Relaxed structures from a DFT study of an interstitial O2 molecule in amorphous In-Ga-Zn oxide (In:Ga:Zn = 2:1:3)

They can include metastable forms and reference structures, such as a clean host or a free molecule. Learned potentials proposed many of the starting structures, and made any amorphous part.

A periodic cell (Ga12In24O92Zn36, net moment 2 μB), relaxed in r2SCAN:
164
Lattice="12.5601 0 0 0 12.5601 0 0 0 12.5601" pbc="T T T"
O 3.151 0.619 0.055
Zn 10.932 5.285 0.231
O 12.553 1.375 0.252
In 8.616 2.663 0.341
Zn 2.803 8.341 0.297
O 0.937 11.056 0.272
O 9.01 4.975 0.412
O 5.548 7.863 0.418
In 9.196 9.742 0.41
O 5.657 2.248 0.457
Ga 6.106 0.494 0.648
In 3.571 2.563 1.029
O 7.819 0.779 1.111
Zn 12.328 7.856 1.102
O 10.252 11.66 1.06
O 7.125 9.957 1.155
O 4.671 7.724 1.272
In 3.087 11.307 1.324
O 10.271 1.772 1.367
O 1.499 3.246 1.418
O 3.808 4.936 1.585
O 12.04 5.978 1.56
O 1.701 7.58 1.712
Zn 12.175 11.274 1.736
In 1.688 5.423 1.763
O 6.863 6.47 1.776
O 5.23 11.925 1.804
Ga 8.178 5.261 2.084
Ga 9.167 0.24 2.219
In 12.469 2.087 2.315
O 8.015 3.431 2.344
Zn 7.482 8.216 2.337
O 9.359 8.783 2.264
O 12.289 9.428 2.329
Zn 5.17 5.88 2.638
O 2.606 0.059 2.831
O 3.358 9.689 2.787
Ga 6.422 10.849 2.831
O 12.262 0.134 3
O 4.473 2.39 2.981
Zn 6.278 3.206 3.334
Zn 11.159 5.703 3.292
O 9.256 6.082 3.283
O 8.075 11.572 3.323
Zn 4.359 0.472 3.45
O 11.46 3.701 3.399
Ga 10.809 8.927 3.369
In 1.524 9.006 3.483
Zn 9.566 3.035 3.689
O 6.452 9.191 3.732
O 9.476 1.075 3.874
Zn 2.991 3.25 3.948
O 1.779 4.877 3.879
O 1.32 2.143 4.15
O 6.408 5.056 4.094
O 4.285 6.861 4.133
O 11.603 7.441 4.061
Zn 4.526 8.857 4.109
Zn 10.861 12.362 4.33
O 5.559 11.903 4.397
O 10.583 10.393 4.479
In 1.351 12.557 4.544
Zn 8.686 10.148 4.67
O 1.01 10.532 4.736
Zn 2.543 6.311 4.839
O 6.998 2.347 4.9
In 7.4 0.285 5.088
In 0.281 3.698 5.095
In 8.326 6.165 5.135
O 9.267 4.182 5.298
O 1.722 7.936 5.376
O 8.662 8.358 5.539
O 4.069 3.57 5.588
In 5.125 5.573 5.695
Zn 12.384 7.468 5.801
O 11.991 12.432 5.889
O 2.901 0.22 6.025
Zn 12.106 10.467 5.986
O 4.652 9.353 6.065
O 7.632 10.96 6.131
O 12.334 5.555 6.178
Zn 4.712 11.792 6.205
Zn 5.646 2.708 6.334
Zn 8.361 2.746 6.267
In 6.726 8.94 6.352
O 11.538 2.752 6.482
O 6.706 6.729 6.473
O 8.852 0.89 6.595
Zn 3.002 2.169 6.564
O 5.85 0.885 6.748
Zn 10.742 1.025 6.782
O 1.509 3.466 6.877
O 3.36 6.24 6.867
O 11.594 8.837 6.939
In 10.564 4.517 7.051
O 9.356 6.221 7.119
Zn 9.782 8.147 7.189
In 3.006 8.482 7.166
O 5.806 4.395 7.589
In 1.313 5.388 7.71
O 1.771 10.086 7.749
Zn 8.313 11.843 7.725
O 8.658 3.586 8.012
In 2.421 12.079 8.129
In 7.645 5.498 8.234
O 4.604 11.617 8.236
Zn 4.18 4.944 8.341
O 7.154 9.461 8.348
O 2.824 1.64 8.378
In 0.38 2.349 8.359
Zn 0.311 9.02 8.445
O 10.136 11.431 8.443
O 0.439 0.222 8.468
Zn 5.724 0.72 8.641
O 1.205 7.267 8.616
O 12.005 4.411 8.738
O 10.778 1.629 8.864
Zn 5.404 10.07 8.971
O 3.9 8.723 9.105
O 7.619 0.391 9.191
O 9.488 8.412 9.183
O 2.627 4.802 9.332
Ga 11.412 12.499 9.302
In 8.816 2.133 9.556
O 6.753 6.791 9.649
Ga 10.081 10.092 9.656
Zn 3.07 2.792 9.894
O 11.885 9.792 9.886
O 9.208 5.444 9.954
Ga 7.655 8.512 9.95
O 5.053 1.829 10.082
Ga 10.954 4.904 10.155
Zn 4.964 7.533 10.289
O 2.662 11.754 10.286
O 1.163 2.185 10.408
Zn 2.942 9.811 10.473
In 1.486 6.677 10.62
O 6.056 9.2 10.691
Zn 10.304 7.618 10.912
Zn 4.252 0.221 10.966
O 11.741 6.392 10.983
O 8.879 10.499 11.008
Zn 7.931 12.204 10.971
O 7.636 3.12 11.067
O 11.755 12.107 11.078
Ga 5.702 3.1 11.331
O 1.429 8.737 11.334
O 9.352 1.057 11.385
O 3.497 7.012 11.421
In 1.279 0.267 11.511
In 7.704 5.764 11.451
O 11.168 3.747 11.602
O 5.805 4.964 11.575
O 8.48 7.816 11.64
Ga 0.001 9.932 11.607
O 6.039 12.065 11.633
O 3.656 3.401 11.651
In 0.649 3.372 11.984
O 1.488 5.276 12.153
Zn 3.909 5.279 12.156
Zn 5.77 10.153 12.324
Ga 10.834 0.611 12.43
O 11.182 8.899 12.379
O 3.779 9.998 12.373

A periodic cell (Ga12In24O92Zn36, net moment 2 μB), relaxed in HSE06:
164
Lattice="12.5601 0 0 0 12.5601 0 0 0 12.5601" pbc="T T T"
O 3.144 0.616 0.072
Zn 10.933 5.306 0.215
O 12.557 1.379 0.266
In 8.63 2.671 0.334
Zn 2.777 8.349 0.287
O 0.933 11.048 0.269
O 9.005 4.985 0.4
O 5.551 7.789 0.376
In 9.201 9.778 0.432
O 5.641 2.238 0.459
Ga 6.114 0.498 0.647
In 3.567 2.567 1.023
O 7.827 0.788 1.09
Zn 12.329 7.857 1.122
O 7.128 9.958 1.15
O 10.256 11.679 1.072
O 4.739 7.77 1.258
In 3.109 11.297 1.336
O 10.269 1.79 1.35
O 1.503 3.246 1.412
O 3.799 4.955 1.581
O 12.041 5.976 1.562
O 1.704 7.577 1.716
Zn 12.184 11.275 1.741
In 1.688 5.425 1.755
O 6.862 6.479 1.814
O 5.245 11.931 1.807
Ga 8.175 5.269 2.07
Ga 9.166 0.267 2.214
In 12.489 2.091 2.325
O 8.021 3.441 2.325
Zn 7.494 8.225 2.349
O 9.367 8.795 2.26
O 12.295 9.427 2.346
Zn 5.173 5.844 2.663
O 2.611 0.025 2.844
O 3.357 9.677 2.79
Ga 6.433 10.856 2.827
O 12.28 0.145 2.995
O 4.462 2.397 2.968
Zn 6.295 3.189 3.331
Zn 11.159 5.703 3.286
O 9.25 6.063 3.286
O 8.067 11.601 3.329
Zn 4.36 0.48 3.436
O 11.485 3.694 3.403
Ga 10.809 8.932 3.376
In 1.532 9.02 3.485
Zn 9.583 3.043 3.671
O 6.457 9.21 3.73
O 9.505 1.086 3.851
Zn 2.992 3.264 3.949
O 1.771 4.883 3.872
O 6.391 5.02 4.11
O 4.291 6.846 4.14
O 11.576 7.441 4.07
Zn 4.535 8.847 4.112
O 1.327 2.143 4.162
Zn 10.873 12.365 4.319
O 5.551 11.918 4.408
O 10.57 10.396 4.474
In 1.353 12.553 4.546
Zn 8.679 10.158 4.685
O 1.006 10.536 4.729
Zn 2.547 6.311 4.842
O 7.007 2.321 4.893
In 7.386 0.271 5.099
In 0.287 3.693 5.104
In 8.341 6.155 5.135
O 9.275 4.182 5.295
O 1.726 7.944 5.363
O 8.656 8.353 5.541
O 4.05 3.566 5.603
In 5.13 5.579 5.694
Zn 12.394 7.461 5.791
O 11.995 12.43 5.878
O 2.876 0.221 6.041
Zn 12.1 10.465 5.973
O 4.665 9.286 6.071
O 7.625 10.957 6.146
Zn 8.389 2.725 6.245
O 12.344 5.548 6.186
Zn 4.703 11.866 6.219
Zn 5.653 2.726 6.309
In 6.731 8.922 6.346
O 6.726 6.709 6.446
O 11.534 2.765 6.48
O 8.878 0.87 6.553
Zn 2.977 2.169 6.58
O 5.858 0.911 6.765
Zn 10.769 1.029 6.787
O 1.487 3.464 6.901
O 3.351 6.246 6.862
O 11.6 8.83 6.936
In 10.564 4.514 7.047
O 9.358 6.208 7.118
Zn 9.785 8.14 7.192
In 3.008 8.492 7.157
O 5.806 4.402 7.569
In 1.294 5.38 7.731
Zn 8.34 11.873 7.714
O 1.776 10.078 7.768
O 8.648 3.568 7.996
In 2.408 12.081 8.144
In 7.643 5.477 8.21
O 4.596 11.623 8.24
Zn 4.163 4.951 8.297
O 7.128 9.407 8.332
O 2.814 1.631 8.392
In 0.376 2.353 8.379
O 0.426 0.236 8.457
Zn 0.306 9.01 8.453
O 10.136 11.443 8.474
Zn 5.727 0.724 8.654
O 11.988 4.41 8.738
O 1.175 7.238 8.65
O 10.775 1.636 8.864
Zn 5.396 10.053 8.939
O 3.882 8.726 9.099
O 7.632 0.408 9.187
O 9.476 8.431 9.185
O 2.629 4.791 9.319
Ga 11.414 12.515 9.317
In 8.82 2.144 9.555
O 6.738 6.755 9.624
Ga 10.07 10.102 9.677
Zn 3.057 2.8 9.9
O 9.19 5.392 9.93
Ga 7.634 8.468 9.928
O 11.871 9.788 9.899
O 5.045 1.834 10.091
Ga 10.944 4.904 10.155
Zn 4.948 7.54 10.268
O 2.647 11.761 10.297
O 1.154 2.18 10.425
Zn 2.931 9.818 10.475
In 1.485 6.673 10.636
O 6.055 9.188 10.679
Zn 10.296 7.648 10.925
Zn 4.241 0.233 10.98
O 11.701 6.392 10.996
O 8.901 10.522 11.044
Zn 7.948 12.224 10.969
O 7.637 3.093 11.075
O 11.768 12.125 11.083
Ga 5.704 3.091 11.339
O 1.418 8.733 11.328
O 9.373 1.071 11.374
In 7.716 5.743 11.421
O 3.491 7.006 11.425
In 1.279 0.266 11.537
O 11.178 3.755 11.601
O 5.828 4.948 11.581
O 8.458 7.786 11.606
Ga 12.554 9.929 11.612
O 6.045 12.083 11.63
O 3.658 3.403 11.661
In 0.641 3.368 11.99
O 1.458 5.273 12.15
Zn 3.934 5.276 12.158
Zn 5.792 10.178 12.292
Ga 10.838 0.625 12.434
O 11.175 8.91 12.395
O 3.785 9.997 12.384

A periodic cell (Ga12In24O92Zn36, charge -1, net moment 1 μB), relaxed in r2SCAN:
164
Lattice="12.5601 0 0 0 12.5601 0 0 0 12.5601" pbc="T T T"
O 3.125 0.588 0.058
O 0.03 1.372 0.196
Zn 11.054 5.223 0.22
In 8.73 2.676 0.329
O 0.91 11.053 0.261
O 5.581 2.252 0.427
O 9.106 4.901 0.411
Zn 2.942 8.27 0.369
In 9.225 9.786 0.389
Ga 6.116 0.506 0.642
O 5.625 8.232 0.784
O 10.262 11.67 1.036
O 7.817 0.85 1.111
In 3.521 2.538 1.055
Zn 12.334 7.858 1.071
O 7.219 10.184 1.058
O 10.326 1.742 1.349
In 3.051 11.301 1.322
O 6.926 6.27 1.424
O 4.604 7.674 1.417
O 1.433 3.264 1.461
O 3.769 4.887 1.555
O 12.013 6.002 1.608
O 1.678 7.585 1.738
Zn 12.168 11.245 1.73
In 1.661 5.427 1.789
O 5.216 11.951 1.792
Zn 7.355 8.167 2.042
Ga 8.225 5.2 2.08
Ga 9.162 0.249 2.196
O 9.284 8.734 2.209
In 12.427 2.086 2.273
O 12.23 9.398 2.331
O 8.049 3.383 2.358
Zn 5.158 5.931 2.498
O 2.591 0.084 2.818
O 3.319 9.731 2.816
Ga 6.448 10.855 2.755
O 12.257 0.127 2.976
O 4.472 2.384 2.99
Zn 6.279 3.229 3.315
Zn 11.119 5.686 3.308
O 9.213 6.085 3.295
Ga 10.729 8.868 3.333
O 8.069 11.603 3.317
Zn 4.353 0.455 3.44
O 11.431 3.691 3.426
In 1.497 8.993 3.473
O 6.462 9.159 3.567
Zn 9.549 3.022 3.74
O 9.49 1.067 3.863
Zn 2.98 3.239 3.95
O 1.762 4.86 3.909
O 6.409 5.117 3.995
Zn 4.556 8.816 4.024
O 4.266 6.83 4.12
O 11.513 7.416 4.107
O 1.313 2.127 4.176
Zn 10.839 12.296 4.273
O 10.511 10.347 4.442
O 5.559 11.883 4.371
In 1.329 12.539 4.524
Zn 8.599 10.095 4.608
O 0.946 10.52 4.708
Zn 2.534 6.307 4.841
O 6.984 2.367 4.892
In 7.38 0.285 5.076
In 0.27 3.667 5.108
In 8.279 6.177 5.142
O 9.216 4.194 5.322
O 1.7 7.929 5.372
O 4.04 3.58 5.603
In 5.123 5.561 5.645
O 8.623 8.342 5.553
Zn 12.38 7.439 5.802
Zn 12.035 10.429 5.943
O 11.933 12.396 5.858
O 2.882 0.183 5.99
O 4.658 9.313 6.009
O 7.599 10.937 6.108
O 12.362 5.521 6.198
Zn 4.719 11.749 6.162
Zn 5.605 2.683 6.312
Zn 8.304 2.762 6.308
In 6.707 8.922 6.396
O 11.467 2.745 6.464
O 6.663 6.722 6.485
O 8.792 0.896 6.604
Zn 2.962 2.118 6.572
O 5.847 0.863 6.715
Zn 10.679 0.99 6.707
O 3.345 6.218 6.866
O 11.571 8.81 6.935
O 1.469 3.358 6.958
In 10.535 4.539 7.036
In 3.027 8.465 7.146
O 9.308 6.218 7.154
Zn 9.757 8.135 7.192
O 5.845 4.372 7.576
In 1.343 5.34 7.731
O 1.776 10.053 7.725
Zn 8.233 11.823 7.727
O 8.678 3.574 8.057
In 2.447 12.046 8.097
O 4.61 11.546 8.165
Zn 4.22 4.913 8.322
In 7.649 5.478 8.338
O 0.478 0.231 8.379
O 3.252 1.509 8.352
In 0.176 2.365 8.363
Zn 0.321 8.984 8.417
O 7.17 9.467 8.365
O 10.11 11.391 8.386
Zn 5.51 0.776 8.597
O 1.178 7.219 8.63
O 11.915 4.418 8.733
O 10.751 1.524 8.821
Zn 5.4 10.061 8.994
O 3.891 8.706 9.099
O 7.519 0.382 9.174
O 9.471 8.373 9.197
Ga 11.464 12.395 9.213
O 2.671 4.732 9.308
In 8.808 2.043 9.523
Ga 10.075 10.059 9.616
O 6.735 6.794 9.727
Zn 3.079 2.73 9.836
O 11.898 9.83 9.825
Ga 7.639 8.524 9.986
O 9.139 5.466 10.066
O 5.048 1.87 10.169
Ga 10.89 4.887 10.187
O 1.137 2.13 10.265
Zn 4.947 7.537 10.321
O 2.677 11.747 10.256
Zn 2.938 9.794 10.491
In 1.445 6.727 10.652
O 6.033 9.216 10.692
Zn 10.232 7.569 10.937
Zn 7.893 12.167 10.936
Zn 4.248 0.211 11.004
O 11.695 6.392 10.975
O 8.878 10.487 10.957
O 11.781 12.09 11.018
O 7.723 3.078 11.072
Ga 5.876 3.035 11.316
O 1.425 8.748 11.331
O 9.366 1.01 11.368
O 3.497 6.961 11.42
In 1.286 0.253 11.471
O 5.717 4.857 11.469
O 11.29 3.71 11.577
Ga 12.557 9.936 11.571
O 6.024 12.084 11.628
O 3.17 3.352 11.717
In 7.603 5.838 11.656
O 8.441 7.856 11.692
In 0.856 3.369 11.908
Zn 3.84 5.181 12.109
O 1.367 5.379 12.201
O 11.18 8.909 12.342
Zn 5.724 10.135 12.347
Ga 10.879 0.597 12.377
O 3.732 10.017 12.361

A periodic cell (Ga12In24O92Zn36, charge -1, net moment 1 μB), relaxed in HSE06:
164
Lattice="12.5601 0 0 0 12.5601 0 0 0 12.5601" pbc="T T T"
O 3.12 0.569 0.073
O 0.024 1.355 0.185
In 8.744 2.688 0.33
Zn 10.942 5.209 0.277
Zn 2.88 8.27 0.302
O 0.907 11.041 0.287
O 5.557 2.224 0.44
In 9.234 9.821 0.431
O 9.017 4.876 0.48
Ga 6.118 0.488 0.652
In 3.488 2.537 1.033
O 7.836 0.828 1.065
Zn 12.313 7.866 1.09
O 7.245 10.168 1.094
O 10.28 11.683 1.069
O 5.473 8.47 1.224
O 10.334 1.751 1.337
O 6.913 6.362 1.321
O 4.541 7.584 1.278
In 3.073 11.27 1.31
O 1.38 3.254 1.447
O 3.677 4.831 1.482
O 11.972 6.009 1.614
O 1.658 7.573 1.716
In 1.609 5.413 1.762
Zn 12.18 11.218 1.771
O 5.238 11.926 1.806
Zn 7.4 8.171 2.11
Ga 9.167 0.289 2.2
Ga 7.979 5.159 2.178
O 9.314 8.74 2.223
In 12.399 2.085 2.269
O 8.033 3.318 2.349
Zn 5.055 5.891 2.361
O 12.234 9.355 2.404
O 2.57 0.006 2.815
O 3.352 9.709 2.807
Ga 6.487 10.862 2.779
O 12.271 0.14 2.975
O 4.405 2.329 2.967
Zn 6.232 3.08 3.244
Zn 11.016 5.677 3.269
O 9.09 6.067 3.274
O 8.074 11.663 3.344
Zn 4.316 0.404 3.431
O 11.431 3.697 3.431
Ga 10.717 8.866 3.388
In 1.544 9.017 3.464
Zn 9.536 3.055 3.737
O 6.295 5 3.662
O 6.546 9.208 3.685
O 9.53 1.1 3.85
Zn 2.971 3.252 3.946
O 1.76 4.872 3.889
O 4.284 6.842 4.046
Zn 4.598 8.832 4.035
O 1.315 2.133 4.187
O 11.283 7.354 4.229
Zn 10.858 12.326 4.275
O 10.527 10.377 4.444
O 5.568 11.91 4.39
In 1.329 12.548 4.522
Zn 8.627 10.181 4.674
O 0.967 10.532 4.697
Zn 2.578 6.304 4.829
O 7.018 2.393 4.888
In 7.362 0.314 5.104
In 0.275 3.678 5.101
In 8.519 6.327 5.217
O 9.268 4.261 5.347
O 1.693 7.923 5.317
In 5.232 5.549 5.445
O 4.07 3.622 5.589
O 8.718 8.436 5.65
Zn 12.395 7.422 5.779
Zn 12.062 10.435 5.935
O 11.947 12.405 5.858
O 2.881 0.187 5.985
O 4.663 9.306 6.007
O 12.408 5.511 6.231
O 6.714 6.755 6.205
O 7.589 10.978 6.155
Zn 4.725 11.794 6.181
Zn 5.641 2.724 6.296
Zn 8.36 2.798 6.294
In 6.719 8.931 6.336
O 11.488 2.768 6.474
O 8.82 0.921 6.577
Zn 2.961 2.116 6.573
O 5.855 0.908 6.726
Zn 10.713 1.011 6.716
O 3.368 6.255 6.799
O 11.627 8.811 6.934
O 1.472 3.351 6.955
In 10.588 4.556 7.071
In 3.044 8.475 7.113
O 9.349 6.239 7.242
Zn 9.812 8.194 7.284
O 5.967 4.435 7.46
In 1.406 5.328 7.735
O 1.802 10.043 7.731
Zn 8.287 11.891 7.728
O 8.742 3.554 8.073
Zn 4.291 4.948 8.135
In 2.458 12.048 8.101
O 4.624 11.546 8.18
O 3.271 1.488 8.342
O 7.103 9.338 8.341
O 0.491 0.233 8.365
In 0.188 2.368 8.364
In 7.723 5.412 8.405
Zn 0.344 8.974 8.43
O 10.123 11.393 8.421
Zn 5.516 0.778 8.607
O 1.16 7.173 8.66
O 10.775 1.513 8.821
O 11.92 4.412 8.774
Zn 5.394 10.017 8.968
O 3.876 8.7 9.076
O 7.545 0.399 9.187
O 2.805 4.672 9.197
O 9.451 8.416 9.236
Ga 11.494 12.395 9.217
In 8.845 2.036 9.54
O 6.713 6.725 9.704
Ga 10.066 10.09 9.679
Zn 3.083 2.733 9.806
O 11.881 9.79 9.84
Ga 7.599 8.444 9.962
O 9.124 5.429 10.118
O 5.045 1.862 10.185
Ga 10.89 4.897 10.219
O 1.117 2.122 10.261
Zn 4.903 7.501 10.276
O 2.663 11.755 10.257
Zn 2.928 9.799 10.468
In 1.354 6.753 10.681
O 6.017 9.147 10.713
Zn 4.246 0.207 11.021
O 11.658 6.415 10.995
Zn 10.219 7.609 10.971
O 8.915 10.543 11.028
O 11.809 12.056 11.019
Zn 7.902 12.2 10.965
O 7.722 3.016 11.077
Ga 5.886 3.012 11.335
O 1.402 8.766 11.325
O 9.412 1.016 11.362
O 3.437 6.929 11.361
In 1.297 0.25 11.492
O 5.723 4.825 11.514
O 11.267 3.731 11.615
Ga 12.54 9.967 11.577
O 6.024 12.066 11.642
O 3.116 3.313 11.7
In 7.581 5.857 11.726
O 8.417 7.852 11.668
In 0.819 3.353 11.9
Zn 3.788 5.144 12.027
O 1.327 5.358 12.171
O 3.725 10.01 12.333
Ga 10.888 0.577 12.386
O 11.176 8.94 12.373
Zn 5.747 10.103 12.351

A periodic cell (Ga12In24O92Zn36, charge -2), relaxed in r2SCAN:
164
Lattice="12.5601 0 0 0 12.5601 0 0 0 12.5601" pbc="T T T"
O 3.09 0.593 0.07
O 0.932 10.954 0.247
O 12.498 1.211 0.296
O 5.567 2.197 0.421
In 8.463 2.65 0.391
Zn 10.627 5.001 0.422
In 9.227 9.686 0.427
O 8.734 4.884 0.545
O 4.376 7.037 0.525
Ga 6.031 0.441 0.678
Zn 2.988 8.399 0.791
In 3.508 2.57 1.042
O 10.213 11.644 1.086
O 7.741 0.744 1.151
Zn 12.248 7.766 1.161
O 7.113 9.934 1.211
O 10.189 1.779 1.347
O 1.335 3.27 1.343
In 3.061 11.321 1.283
O 11.884 5.896 1.51
O 6.836 6.529 1.615
O 3.65 4.707 1.685
Zn 12.159 11.277 1.697
In 1.595 5.386 1.775
O 1.57 7.516 1.867
O 5.187 11.893 1.872
Ga 9.132 0.241 2.231
In 12.343 2.093 2.216
Zn 7.434 8.22 2.338
O 9.327 8.763 2.294
O 12.224 9.422 2.344
O 7.907 3.287 2.449
Ga 7.82 5.148 2.373
Zn 4.972 5.986 2.351
O 3.303 9.527 2.618
O 2.546 12.497 2.848
Ga 6.431 10.846 2.857
O 12.186 0.133 2.982
O 4.379 2.267 2.997
Zn 10.985 5.707 3.252
O 9.069 6.073 3.332
Zn 6.107 3.098 3.425
O 11.324 3.706 3.356
Ga 10.758 8.941 3.406
O 8.067 11.568 3.366
Zn 4.262 0.393 3.514
In 1.45 9.016 3.502
O 6.26 5.029 3.743
Zn 9.464 3.038 3.759
O 6.4 9.183 3.769
O 9.421 1.07 3.909
Zn 2.954 3.302 3.907
O 1.688 4.879 3.896
O 1.256 2.159 4.007
O 4.196 6.846 3.995
O 11.45 7.402 4.09
Zn 4.456 8.808 4.065
Zn 10.827 12.356 4.329
O 5.573 11.939 4.448
In 1.272 0.053 4.515
O 10.599 10.402 4.523
O 1.009 10.57 4.72
Zn 2.493 6.335 4.789
Zn 8.72 10.235 4.77
O 6.992 2.455 5.025
In 0.182 3.672 5.006
In 7.377 0.371 5.143
In 8.434 6.277 5.288
O 1.646 7.933 5.35
O 9.24 4.248 5.378
O 4.153 3.594 5.517
In 5.095 5.572 5.564
O 8.714 8.432 5.612
Zn 12.32 7.461 5.799
O 2.901 0.261 5.919
O 11.97 12.447 5.875
O 4.559 9.307 6.002
Zn 12.182 10.485 6.051
O 12.285 5.549 6.16
O 6.621 6.793 6.177
In 6.653 8.948 6.214
O 7.59 11.024 6.156
Zn 4.698 11.912 6.209
Zn 8.375 2.793 6.364
O 11.455 2.78 6.411
Zn 3.057 2.184 6.492
Zn 5.695 2.906 6.588
O 8.834 0.913 6.666
O 1.489 3.385 6.675
O 5.783 1.032 6.806
Zn 10.743 1.052 6.777
O 3.379 6.233 6.805
O 11.571 8.842 6.95
In 10.568 4.546 7.115
In 2.971 8.462 7.192
O 9.293 6.252 7.294
Zn 9.735 8.232 7.307
In 1.37 5.335 7.541
O 1.693 10.115 7.618
O 5.795 4.544 7.777
Zn 8.38 11.784 7.755
O 8.698 3.568 8.133
In 2.406 12.041 8.102
O 7.167 9.318 8.21
O 4.603 11.647 8.179
O 2.794 1.583 8.287
In 0.484 2.364 8.315
O 0.435 0.226 8.37
O 1.35 7.307 8.386
Zn 0.311 8.98 8.422
O 10.187 11.355 8.479
In 7.77 5.396 8.639
Zn 5.716 0.711 8.677
O 12.037 4.327 8.681
Zn 4.15 5.255 8.654
O 10.765 1.619 8.818
Zn 5.5 10.129 8.865
O 2.369 4.456 9.126
O 3.93 8.911 9.103
O 7.587 0.29 9.206
Ga 11.439 12.525 9.25
O 9.546 8.503 9.273
In 8.837 2.011 9.574
Zn 3.074 2.697 9.82
O 6.876 6.833 9.836
Ga 10.26 10.128 9.836
Ga 7.731 8.567 9.917
O 12.069 9.782 9.948
O 4.971 1.835 10.1
O 9.42 5.539 10.147
Ga 11.166 4.955 10.171
O 3.719 6.327 10.249
Zn 5.029 7.703 10.272
O 2.64 11.745 10.28
O 1.08 2.079 10.381
In 1.591 6.694 10.433
O 11.983 6.573 10.559
O 6.241 9.455 10.581
Zn 3.024 9.829 10.58
Zn 10.242 7.377 10.872
Zn 4.218 0.178 11.014
O 7.62 2.976 11.012
Zn 7.857 12.134 11.022
O 11.684 12.128 11.014
O 8.985 10.557 11.086
Ga 5.784 3.021 11.302
O 9.288 1.014 11.421
O 1.682 8.585 11.427
In 1.194 0.223 11.499
O 3.269 3.354 11.666
O 11.434 3.881 11.657
O 5.737 4.802 11.693
Ga 0.172 9.652 11.667
O 5.982 12.05 11.663
In 0.971 3.528 11.829
O 8.529 7.918 11.751
Zn 3.822 5.284 12.016
In 7.249 6.215 12.026
O 1.661 5.513 12.165
O 5.438 7.677 12.273
Ga 10.786 0.57 12.411
O 11.23 8.786 12.373
Zn 5.776 9.883 12.387
O 3.816 9.988 12.421
